Relaxed structures: In0.0625Al0.9375As/ZnSe on GaAs(110)

Each layer is strained to the substrate's lattice, and an alloy is one quasirandom cell.

A superlattice of the two layers (Al30As32In2Se32Zn32), relaxed in r2SCAN:
128
Lattice="7.9917 0 0 0 11.302 0 0 0 32.1322" pbc="T T T"
As 1.997 4.282 1.029
As 5.995 4.282 1.029
As 2.105 9.838 1.018
As 5.887 9.838 1.018
In 0 0.002 1.083
Al 3.996 0.026 1.069
Al 0 5.67 1.073
Al 3.996 5.663 1.068
As 3.996 1.482 3.042
As 0 7.136 3.041
As 3.996 7.109 3.05
As 0 1.572 3.137
Al 2.017 2.932 3.064
Al 5.975 2.932 3.064
Al 2.013 8.535 3.067
Al 5.979 8.535 3.067
Al 0 0.075 5.064
Al 3.996 0.074 5.061
As 2.008 4.326 5.074
As 5.984 4.326 5.075
Al 0 5.729 5.059
Al 3.996 5.726 5.062
As 1.998 9.956 5.072
As 5.994 9.956 5.072
As 0 1.561 6.991
As 3.996 1.478 7.078
Al 2.015 2.922 7.077
Al 5.977 2.922 7.077
As 0 7.13 7.076
As 3.996 7.108 7.071
Al 2.011 8.529 7.072
Al 5.982 8.529 7.072
In 0 0.08 9.119
Al 3.996 0.074 9.094
As 1.997 4.304 9.107
As 5.995 4.304 9.107
Al 0 5.724 9.092
Al 3.996 5.72 9.099
As 2.096 9.868 9.109
As 5.897 9.868 9.109
As 3.996 1.483 11.104
Al 2.017 2.929 11.143
Al 5.975 2.929 11.143
As 0 7.125 11.107
As 3.996 7.091 11.134
Al 2.014 8.519 11.14
Al 5.979 8.519 11.14
As 0 1.571 11.24
Al 3.996 0.081 13.119
Al 0 5.734 13.128
As 1.998 9.963 13.132
As 5.994 9.963 13.132
Al 0 0.082 13.165
As 2.003 4.323 13.162
As 5.989 4.323 13.162
Al 3.996 5.733 13.162
As 3.996 1.459 15.134
Al 1.996 2.842 15.109
Al 5.995 2.842 15.109
As 0 7.119 15.137
Al 1.996 8.506 15.102
Al 5.996 8.506 15.102
As 0 1.459 15.172
As 3.996 7.13 15.154
Zn 0 0.015 17.089
Zn 3.995 0.017 17.062
Se 1.999 4.195 17.146
Se 5.992 4.195 17.146
Zn 0 5.67 17.061
Zn 3.995 5.672 17.067
Se 1.997 9.845 17.148
Se 5.994 9.845 17.148
Se 3.995 1.33 19.144
Zn 2 2.742 19.142
Zn 5.99 2.742 19.142
Se -0.001 6.98 19.144
Se 3.995 6.982 19.149
Zn 1.997 8.389 19.142
Zn 5.993 8.389 19.142
Se -0.001 1.337 19.156
Se 1.998 4.163 21.135
Se 5.992 4.163 21.135
Zn -0.001 5.577 21.146
Zn 3.995 5.577 21.146
Se 1.997 9.812 21.134
Se 5.993 9.812 21.134
Zn -0.001 11.226 21.145
Zn 3.995 11.228 21.146
Se -0.001 1.343 23.135
Se 3.995 1.336 23.148
Zn 2 2.754 23.138
Zn 5.991 2.754 23.138
Se -0.001 6.987 23.147
Se 3.995 6.988 23.144
Zn 1.998 8.401 23.139
Zn 5.993 8.401 23.139
Se 1.999 4.166 25.136
Se 5.992 4.166 25.136
Zn 3.996 5.581 25.148
Se 1.998 9.815 25.134
Se 5.994 9.815 25.134
Zn 0 11.226 25.122
Zn 0 5.579 25.152
Zn 3.996 11.229 25.153
Se 0 1.333 27.114
Zn 1.998 2.745 27.127
Zn 5.994 2.745 27.127
Se 3.996 7.003 27.138
Zn 1.995 8.41 27.137
Zn 5.996 8.41 27.137
Se 3.996 1.33 27.159
Se 0 6.994 27.151
Se 2.004 4.166 29.115
Se 5.989 4.166 29.115
Zn 0 5.563 29.138
Zn 3.996 5.563 29.11
Se 1.996 9.806 29.143
Se 5.997 9.806 29.143
Zn 0 11.225 29.111
Zn 3.996 11.215 29.161
Se 0 1.456 31.015
Se 0 7.004 31.149
Se 3.996 6.969 31.128
Se 3.996 1.372 31.157
Zn 2.009 2.871 31.204
Zn 5.984 2.871 31.204
Zn 2.017 8.453 31.194
Zn 5.976 8.453 31.194
